Relaxed structures: amorphous Sb32Te50Se18

A learned potential made each cell by melting and quenching, and DFT then relaxed it at 0 K.

A cell of the glass, with its volume free (32 Sb, 18 Se and 50 Te atoms), relaxed in r2SCAN+rVV10:
100
Lattice="15.0028 0 0 0 15.0028 0 0 0 15.0028" pbc="T T T"
Sb 9.764 4.616 0.394
Sb 2.719 7.828 0.399
Te 0.197 0.297 0.839
Se 6.6 14.185 0.914
Te 11.714 2.431 0.98
Sb 5.799 4.005 1.18
Sb 12.741 7.312 1.204
Se 4.913 8.818 1.42
Sb 11.802 11.789 1.526
Se 8.08 2.736 1.719
Se 14.618 5.448 1.691
Te 7.51 11.313 1.654
Te 3.163 12.624 1.942
Se 3.975 1.653 2.142
Te 8.593 8.782 2.239
Te 0.922 9.187 2.161
Te 14.358 12.949 2.265
Te 3.031 5.484 2.446
Se 10.992 6.159 2.665
Te 10.134 13.526 3.039
Sb 13.002 3.933 3.214
Te 0.148 1.914 3.273
Te 5.654 5.642 3.518
Sb 5.218 14.641 3.49
Sb 12.537 0.052 3.754
Sb 3.457 10.408 3.765
Te 12.829 9.879 4.01
Sb 1.055 6.851 4.191
Te 8.566 5.038 4.998
Te 6.983 1.479 5.067
Te 10.951 2.102 5.051
Te 5.721 11.813 5.114
Se 3.154 14.953 5.338
Te 8.439 9.469 5.397
Te 1.412 11.626 5.486
Sb 10.985 11.617 5.585
Se 3.377 3.764 5.731
Se 2.921 7.876 5.732
Te 13.82 8.228 6.001
Te 9.924 7.197 6.147
Te 14.748 4.945 6.18
Te 13.205 13.621 6.151
Sb 1.186 2.545 6.686
Sb 4.809 1.625 6.762
Sb 3.809 12.856 7.035
Te 8.925 13.509 6.984
Te 5.808 7.037 7.14
Sb 1.224 9.378 7.232
Sb 11.78 4.062 7.404
Sb 11.094 0.25 7.464
Sb 7.9 5.107 7.857
Se 11.527 10.294 7.854
Te 7.658 10.17 8.156
Se 13.473 2.264 8.323
Sb 3.773 4.987 8.259
Se 5.925 3.485 8.713
Te 5.887 14.472 8.687
Te 9.65 2.717 8.832
Se 2.222 2.805 9.11
Te 3.827 10.425 9.134
Sb 9.84 11.727 9.216
Te 1.685 14.191 9.267
Te 14.496 11.081 9.433
Te 6.032 8.014 9.837
Te 13.626 8.087 9.909
Te 12.192 13.853 9.908
Te 12.105 5.571 10.001
Te 1.239 7.17 10.289
Sb 14.357 3.819 10.357
Sb 5.974 11.836 10.524
Sb 3.907 0.373 10.608
Te 8.411 6.617 10.698
Sb 1.821 11.858 10.912
Te 4.271 6.163 11.16
Te 10.43 0.408 11.396
Te 10.641 9.961 11.69
Te 8.063 14.036 11.799
Se 13.153 2.231 12.035
Sb 6.911 4.652 12.161
Se 4.439 13.292 12.181
Sb 12.904 11.76 12.341
Te 6.511 9.817 12.575
Te 9.433 3.317 12.785
Te 0.624 5.896 12.858
Te 0.377 13.669 13.082
Te 1.914 1.643 13.232
Te 2.809 4.287 13.437
Se 2.711 9.947 13.521
Se 5.789 1.934 13.588
Te 12.005 5.962 13.728
Sb 8.928 11.356 13.665
Se 13.775 9.967 14.033
Sb 13.695 3.639 14.188
Te 11.307 13.365 14.266
Sb 8.058 1.027 14.532
Te 6.992 6.168 14.541
Te 10.045 8.931 14.777
Sb 0.869 11.355 14.893
Sb 4.229 0.243 14.965
Sb 4.953 10.999 14.993

A cell of the glass, with its volume free (32 Sb, 18 Se and 50 Te atoms), relaxed in r2SCAN+rVV10:
100
Lattice="15.045 0 0 0 15.045 0 0 0 15.045" pbc="T T T"
Te 10.748 9.915 0.09
Sb 14.631 2.251 0.216
Te 6.504 3.48 0.738
Te 10.457 12.59 0.717
Se 2.1 4.115 1.051
Te 6.552 13.862 1.124
Te 14.371 8.09 1.164
Te 2.304 12.585 1.332
Sb 7.219 11.07 1.355
Te 10.215 1.623 1.533
Te 13.137 4.223 1.649
Te 13 13.328 1.607
Te 7.336 7.41 1.863
Sb 3.363 9.961 1.965
Se 0.291 0.711 2.164
Te 9.693 5.995 2.189
Sb 2.464 2.162 2.728
Sb 10.999 9.299 2.863
Te 8.399 3.533 2.97
Sb 1.108 5.608 3.126
Te 13.343 10.795 3.266
Te 3.795 6.691 3.375
Te 6.093 1.164 3.577
Sb 12.229 1.205 3.58
Te 5.517 10.814 3.598
Te 9.461 11.527 3.732
Te 1.754 10.391 4.527
Se 1.211 3.522 4.651
Se 11.183 3.234 4.902
Te 5.094 3.356 4.934
Te 2.564 14.577 4.919
Sb 8.376 0.086 5.009
Sb 14.007 13.35 5.158
Te 12.349 6.614 5.257
Sb 7.629 8.481 5.363
Se 11.608 14.445 5.402
Sb 3.089 8.022 5.792
Se 0.852 6.657 6.007
Sb 14.179 8.649 6.199
Sb 3.329 12.14 6.165
Te 9.768 10.146 6.282
Se 8.355 6.19 6.47
Te 0.387 0.297 6.713
Te 8.817 2.348 6.666
Se 7.329 13.559 6.745
Sb 4.569 1.225 6.812
Sb 13.127 3.737 6.789
Se 5.934 9.209 7.175
Se 13.999 11.73 7.178
Sb 10.574 7.195 7.401
Se 2.576 2.425 8.011
Sb 1.341 12.514 8.229
Te 12.923 1.237 8.317
Te 3.855 5.965 8.319
Te 6.774 2.294 8.634
Te 11.067 4.51 8.637
Te 2.278 9.733 8.61
Se 13.493 8.168 8.706
Te 10.946 12.964 8.883
Sb 8.506 14.677 8.918
Sb 6.319 7.272 8.996
Te 4.264 13.791 8.987
Te 0.241 4.657 9.116
Te 9.92 10.153 9.728
Sb 4.193 3.515 9.806
Sb 14.904 9.915 10.21
Sb 14.726 2.157 10.38
Te 6.829 12.929 10.506
Sb 13.008 5.584 10.611
Te 9.163 7.601 10.852
Te 5.195 9.215 10.881
Se 14.255 13.761 10.87
Te 3.303 0.181 11.092
Te 9.915 1.095 11.54
Se 5.961 5.332 11.492
Sb 11.753 13.222 11.572
Te 8.743 3.614 11.674
Te 11.982 10.331 11.663
Sb 3.726 6.644 11.894
Te 5.874 0.975 12.011
Se 13.02 3.343 11.994
Te 2.247 3.84 12.034
Te 0.404 7.809 12.057
Te 2.298 11.622 12.128
Te 7.394 8.85 12.624
Te 8.556 12.67 12.755
Sb 0.357 13.349 13.2
Te 11.579 6.653 13.479
Sb 8.215 0.196 13.79
Sb 4.326 2.725 13.808
Se 13.978 11.249 13.955
Te 9.692 4.664 14.099
Sb 0.997 9.684 14.166
Sb 6.647 6.121 14.329
Sb 4.26 13.188 14.404
Se 4.08 6.828 14.475
Te 5.104 10.337 14.516
Sb 14.123 5.822 14.599
Te 12.432 0.463 14.654
Se 3.02 0.835 14.895

A cell of the glass, with its volume free (32 Sb, 18 Se and 50 Te atoms), relaxed in r2SCAN+rVV10:
100
Lattice="15.051 0 0 0 15.051 0 0 0 15.051" pbc="T T T"
Sb 0.616 12.285 0.077
Sb 9.784 3.477 0.43
Sb 8.342 8.367 0.363
Te 0.284 0.003 0.473
Te 11.17 8.966 0.566
Te 5.123 7.27 0.8
Te 3.474 12.318 0.795
Se 9.387 0.978 1.1
Te 7.052 4.472 1.147
Te 14.287 6.418 1.339
Te 7.288 10.81 1.264
Sb 12.585 14.97 1.331
Se 3.049 8.637 1.563
Te 3.83 1.622 1.926
Sb 1.856 5.592 1.962
Te 13.096 11.942 2.054
Sb 7.053 1.218 2.232
Sb 13.49 3.622 2.245
Te 1.345 2.783 2.657
Te 10.793 4.581 2.905
Se 6.84 13.771 2.963
Sb 3.841 13.812 3.222
Se 13.186 1.202 3.572
Te 6.641 8.103 3.685
Sb 7.266 5.363 3.808
Se 1.131 10.128 3.818
Sb 10.299 10.637 4.002
Te 10.174 13.844 4.031
Te 0.986 13.972 4.028
Sb 3.378 8.711 4.169
Te 4.532 4.707 4.391
Sb 14.369 8.276 4.382
Se 4.384 11.289 4.532
Te 1.372 6.321 4.835
Te 12.97 11.276 4.815
Te 7.861 2.015 4.935
Te 10.724 7.9 5.097
Sb 4.729 1.963 5.217
Sb 11.363 2.813 5.334
Se 13.474 4.364 5.343
Sb 7.874 14.201 5.627
Te 1.917 0.768 5.91
Sb 2.228 11.808 6.02
Se 8.928 11.113 6.186
Te 11.888 14.093 6.291
Sb 8.312 8.54 6.416
Te 3.981 14.072 7.041
Te 14.474 8.311 7.236
Te 10.189 4.782 7.312
Te 6.594 5.821 7.407
Sb 3.843 5.256 7.516
Se 4.288 2.679 7.728
Te 12.213 9.882 7.664
Te 2.836 9.576 7.95
Te 9.765 15.046 7.854
Sb 13.086 4.867 7.985
Te 5.595 9.735 8.089
Te 14.881 13.28 8.068
Se 12.631 2.22 8.212
Se 0.822 3.951 8.306
Te 6.245 12.371 8.681
Sb 0.056 1.404 8.888
Se 9.114 8.198 9.115
Te 13.599 11.428 9.633
Se 7.266 0.578 9.793
Sb 10.043 3.09 9.769
Sb 6.896 7.09 9.902
Se 3.924 5.447 10.194
Te 3.291 0.455 10.28
Se 0.461 7.025 10.442
Sb 3.795 12.722 10.447
Te 9.659 12.406 10.57
Sb 5.767 2.512 10.83
Sb 1.475 4.653 10.773
Sb 11.949 14.136 11.003
Te 12.061 4.608 11.099
Te 7.955 4.624 11.26
Se 12.32 8.703 11.404
Sb 10.332 7.009 11.632
Te 14.528 1.683 11.655
Sb 1.519 9.737 11.665
Se 10.517 1.094 12.069
Sb 8.275 14.689 12.079
Te 1.261 12.532 12.272
Te 5.73 12.724 12.548
Sb 14.012 7.081 12.628
Te 4.224 9.575 12.637
Te 8.067 9.046 12.682
Sb 1.924 0.686 12.803
Sb 10.406 10.947 13.052
Te 4.256 6.87 13.224
Te 6.642 1.834 13.45
Te 3.26 3.103 13.546
Te 12.505 13.061 13.558
Se 0.334 8.964 13.839
Te 1.101 4.729 14.176
Te 11.128 6.443 14.444
Te 4.819 14.625 14.435
Te 12.742 2.54 14.819
Te 9.064 12.525 15.028

A cell of the glass, with its volume free (32 Sb, 18 Se and 50 Te atoms), relaxed in r2SCAN+rVV10:
100
Lattice="15.0101 0 0 0 15.0101 0 0 0 15.0101" pbc="T T T"
Se 6.353 4.332 0.068
Te 1.058 9.218 0.119
Sb 8.956 4.013 0.449
Sb 14.125 13.978 0.417
Te 5.541 0.459 0.625
Se 12.12 3.578 0.595
Sb 4.003 8.717 0.554
Se 1.618 13.415 0.947
Te 7.025 8.25 1.06
Se 12.432 7.489 1.306
Sb 0.075 3.206 1.409
Se 7.339 12.265 1.711
Sb 9.956 12.119 2.015
Se 8.805 2.006 2.161
Te 13.303 12.008 2.313
Te 2.916 2.9 2.379
Sb 14.81 7.028 2.357
Se 9.251 5.802 2.74
Sb 6.5 6.02 2.854
Te 3.229 6.241 2.953
Te 11.768 0.754 3.083
Se 14.242 4.611 3.384
Te 0.949 10.31 3.413
Sb 6.976 10.209 3.469
Sb 4.75 13.363 3.549
Te 14.12 14.523 3.924
Se 9.447 10.029 3.995
Sb 9.558 3.588 4.107
Te 9.962 14.017 4.197
Te 5.941 0.773 4.531
Te 3.119 8.675 4.482
Se 2.473 14.018 4.714
Sb 2.893 1.568 5.107
Te 13.459 7.697 5.134
Te 6.511 7.652 5.305
Te 7.015 3.711 5.401
Se 6.14 12.097 5.41
Te 12.174 11.494 5.567
Te 14.904 1.865 5.652
Sb 1.499 6.307 5.861
Sb 14.663 10.06 6.026
Te 12.271 5.056 6.475
Te 3.753 4.718 6.688
Te 8.235 5.808 6.786
Sb 10.956 9.143 6.771
Te 11.522 2.457 7.166
Se 2.855 11.084 7.177
Sb 6.011 14.558 7.212
Te 8.817 14.528 7.445
Te 14.747 4.475 7.707
Sb 5.224 10.218 7.733
Te 11.998 13.508 7.941
Se 2.605 0.295 7.99
Se 14.569 13.286 8.079
Te 1.402 8.233 8.158
Te 8.974 10.58 8.277
Sb 0.091 0.833 8.391
Te 9.336 3.334 8.584
Te 6.062 1.998 8.752
Se 12.681 9.565 8.762
Te 4.446 7.78 9.117
Te 2.611 4.306 9.247
Te 14.672 6.611 9.634
Te 10.539 6.938 9.613
Sb 7.529 7.472 9.602
Sb 2.476 12.348 9.553
Sb 3.583 1.742 10.042
Sb 11.091 11.264 9.981
Te 5.278 12.033 10.055
Sb 8.978 0.314 10.201
Te 11.797 0.144 10.365
Te 6.741 5.024 10.925
Te 1.491 10.187 11.086
Se 8.611 12.82 11.052
Sb 9.823 4.624 11.286
Te 12.735 3.963 11.498
Sb 4.398 9.515 11.699
Te 0.401 0.364 11.94
Te 7.436 9.218 11.908
Sb 10.557 8.813 11.952
Te 1.091 3.21 12.234
Te 2.96 14.281 12.291
Te 13.447 8.408 12.423
Te 9.166 2.176 13.085
Te 13.795 12.366 13.089
Te 6.266 14.571 13.117
Te 3.717 3.197 13.153
Se 3.983 7.247 13.36
Sb 11.978 2.03 13.491
Sb 6.723 6.57 13.508
Te 9.867 6.564 13.727
Sb 8.311 12.578 13.691
Sb 1.708 11.746 13.761
Sb 12.831 5.892 14.112
Te 4.671 11.189 14.228
Se 10.353 10.232 14.37
Sb 12.93 9.995 14.819
Sb 2.873 0.979 14.933
Te 0.755 5.521 14.91
Te 10.149 14.273 14.976

A cell of the glass, with its volume free (32 Sb, 18 Se and 50 Te atoms), relaxed in r2SCAN+rVV10:
100
Lattice="15.0374 0 0 0 15.0374 0 0 0 15.0374" pbc="T T T"
Sb 13.879 3.44 0.025
Sb 5.636 11.86 0.261
Te 8.637 0.123 0.357
Sb 11.069 5.69 0.379
Se 11.276 3.076 0.525
Se 3.557 5.72 0.621
Sb 6.24 7.175 0.836
Te 2.872 12.848 0.975
Se 8.551 8.566 1.363
Sb 2.411 8.278 1.536
Te 14.504 0.893 1.746
Te 7.746 2.506 1.671
Te 12.34 11.119 1.855
Sb 12.654 8.271 2.222
Te 10.475 14.399 2.246
Te 14.293 5.077 2.322
Se 5.057 8.955 2.435
Sb 9.476 11.709 2.497
Sb 4.326 4.141 2.552
Te 1.663 10.919 2.584
Te 6.673 12.982 2.672
Sb 4.021 14.979 2.807
Te 1.788 1.85 2.968
Te 6.884 5.428 3.055
Sb 11.896 3.97 3.548
Te 10.44 7.697 4.027
Te 13.035 1.432 4.09
Te 14.605 8.639 4.247
Te 2.59 5.446 4.406
Se 3.086 13.411 4.616
Sb 5.391 11.216 4.8
Se 14.713 12.971 4.791
Sb 5.217 7.555 4.865
Te 5.265 1.967 5.046
Se 9.517 2.824 5.132
Sb 13.083 10.962 5.055
Se 9.612 11.647 5.272
Sb 8.063 0.399 5.525
Se 7.108 9.293 5.576
Te 10.632 13.874 5.868
Te 12.883 4.814 6.189
Te 3.213 9.288 6.151
Sb 11.809 7.509 6.473
Sb 3.457 3.957 6.622
Te 1.246 1.26 6.664
Te 6.498 13.001 6.733
Sb 3.982 14.608 6.776
Sb 0 13.518 7.346
Sb 10.46 3.549 7.414
Te 5.599 5.811 7.445
Te 9.282 6.569 7.374
Te 12.448 1.351 7.94
Te 0.37 8.353 7.935
Te 13.832 10.754 7.87
Te 8.071 1.097 8.295
Te 2.504 12.553 8.29
Te 1.532 5.529 8.364
Sb 4.123 8.035 8.617
Te 5.374 1.84 8.706
Te 6.582 9.499 8.866
Sb 10.594 14.164 9.271
Te 1.379 1.425 9.444
Te 13.494 6.969 9.621
Sb 14.005 2.992 9.731
Te 9.348 11.563 9.744
Te 11.533 8.892 9.999
Se 5.448 13.106 10.128
Sb 9.255 6.991 10.213
Se 12.876 13.146 10.221
Sb 3.368 4.556 10.375
Te 7.554 4.389 10.549
Te 1.627 9.885 10.839
Te 11.09 4.849 11.132
Se 4.465 6.649 11.445
Te 5.433 1.765 11.492
Te 5.959 10.171 11.548
Sb 7.699 12.867 11.638
Te 9.636 0.09 11.799
Sb 3.979 14.289 11.931
Te 12.973 1.722 12.031
Te 1.039 4.475 11.973
Sb 14.79 14.544 12.027
Sb 11.644 12.338 12.428
Sb 2.267 7.7 12.655
Se 7.171 8.241 12.758
Se 13.066 10.153 12.763
Te 1.855 11.833 12.793
Sb 8.779 3.499 12.873
Te 12.795 6.009 13.134
Sb 9.344 9.08 13.988
Se 13.266 13.737 14.018
Se 5.703 14.172 13.96
Te 1.628 0.521 14.131
Te 2.172 3.294 14.245
Se 8.818 5.8 14.181
Se 3.718 9.02 14.388
Te 8.752 11.839 14.441
Te 6.303 3.12 14.458
Sb 14.636 11.006 14.63
Te 14.984 8.127 14.872

A cell of the glass, with its volume free (32 Sb, 18 Se and 50 Te atoms), relaxed in r2SCAN+rVV10:
100
Lattice="15.1098 0 0 0 15.1098 0 0 0 15.1098" pbc="T T T"
Sb 14.755 3.851 0.318
Se 2.112 1.867 0.356
Te 8.891 8.618 0.47
Sb 10.586 3.329 0.641
Te 12.679 5.766 0.736
Sb 3.443 12.343 0.76
Te 2.1 5.813 0.865
Sb 10.367 10.99 0.908
Te 0.913 8.304 1.103
Se 5.245 7.5 1.385
Te 5.025 14.671 1.448
Sb 6.732 2.467 1.576
Sb 6.623 9.727 1.777
Te 12.631 14.856 1.751
Te 8.228 4.876 1.929
Te 1.034 13.456 2.314
Te 12.385 9.536 2.493
Sb 2.688 0.873 2.745
Sb 9.599 14.722 2.919
Te 15.062 3.005 3.047
Te 8.794 11.791 3.089
Te 11.267 2.157 3.266
Te 4.277 3.456 3.427
Se 10.991 7.585 3.435
Sb 12.873 5.644 3.598
Sb 1.72 5.309 3.715
Sb 5.845 6.493 3.753
Se 14.895 7.268 3.771
Se 4.478 11.15 3.824
Se 3.477 7.725 4.185
Sb 6.168 13.549 4.317
Se 7.631 0.759 4.354
Te 9.644 4.177 4.587
Se 7.424 8.51 4.578
Te 14.084 11.438 4.891
Se 10.895 13.711 4.991
Sb 2.412 12.493 5.269
Te 14.015 0.417 5.463
Te 3.987 14.795 5.771
Sb 5.653 10.011 5.907
Sb 5.561 2.966 6.019
Sb 10.064 7.128 6.224
Te 2.631 7.892 6.621
Sb 13.555 9.29 6.626
Sb 10.843 0.53 6.733
Se 5.773 5.466 6.711
Te 10.775 9.85 6.665
Te 7.229 12.188 6.676
Te 15.003 13.296 6.814
Te 11.488 3.609 6.881
Te 12.653 6.188 7
Te 0.787 1.674 7.12
Te 1.377 5.437 7.085
Te 8.069 0.511 7.563
Te 2.654 11.038 7.78
Te 3.912 2.43 8.278
Sb 8.7 3.957 8.373
Sb 3.854 5.243 8.66
Se 9.214 6.516 8.828
Te 11.56 13.963 8.884
Te 14.334 2.594 9.239
Te 13.819 10.448 9.217
Se 5.817 8.261 9.332
Sb 11.312 9.035 9.7
Te 9.287 10.925 9.809
Te 2.66 12.724 9.988
Te 8.623 14.782 10.222
Se 2.049 8.094 10.314
Se 10.167 2.994 10.379
Te 6.407 4.297 10.379
Sb 12.768 0.587 10.826
Te 5.94 0.188 10.889
Sb 0 5.795 10.878
Te 5.192 12.63 11.031
Sb 7.228 6.95 11.114
Sb 11.08 5.297 11.204
Sb 4.322 9.006 11.341
Se 14.636 14.02 11.522
Te 1.933 1.851 11.71
Te 2.484 4.577 11.715
Sb 0.657 9.558 12.052
Sb 12.876 11.992 12.155
Te 13.363 3.943 12.312
Sb 8.6 9.942 12.398
Sb 7.834 2.819 12.653
Te 11.271 9.074 12.72
Se 5.215 7.128 12.836
Se 14.468 7.443 12.815
Te 10.912 13.822 12.873
Te 9.246 5.245 13.431
Se 2.443 13.418 13.639
Te 8.285 12.456 13.735
Sb 3.871 0.95 13.758
Te 5.484 3.537 14.234
Te 2.571 9.439 14.227
Te 5.782 11.066 14.41
Te 12.805 1.54 14.741
Te 14.118 11.424 14.653
Sb 0.11 14.061 14.768
Te 8.774 1.083 15.024
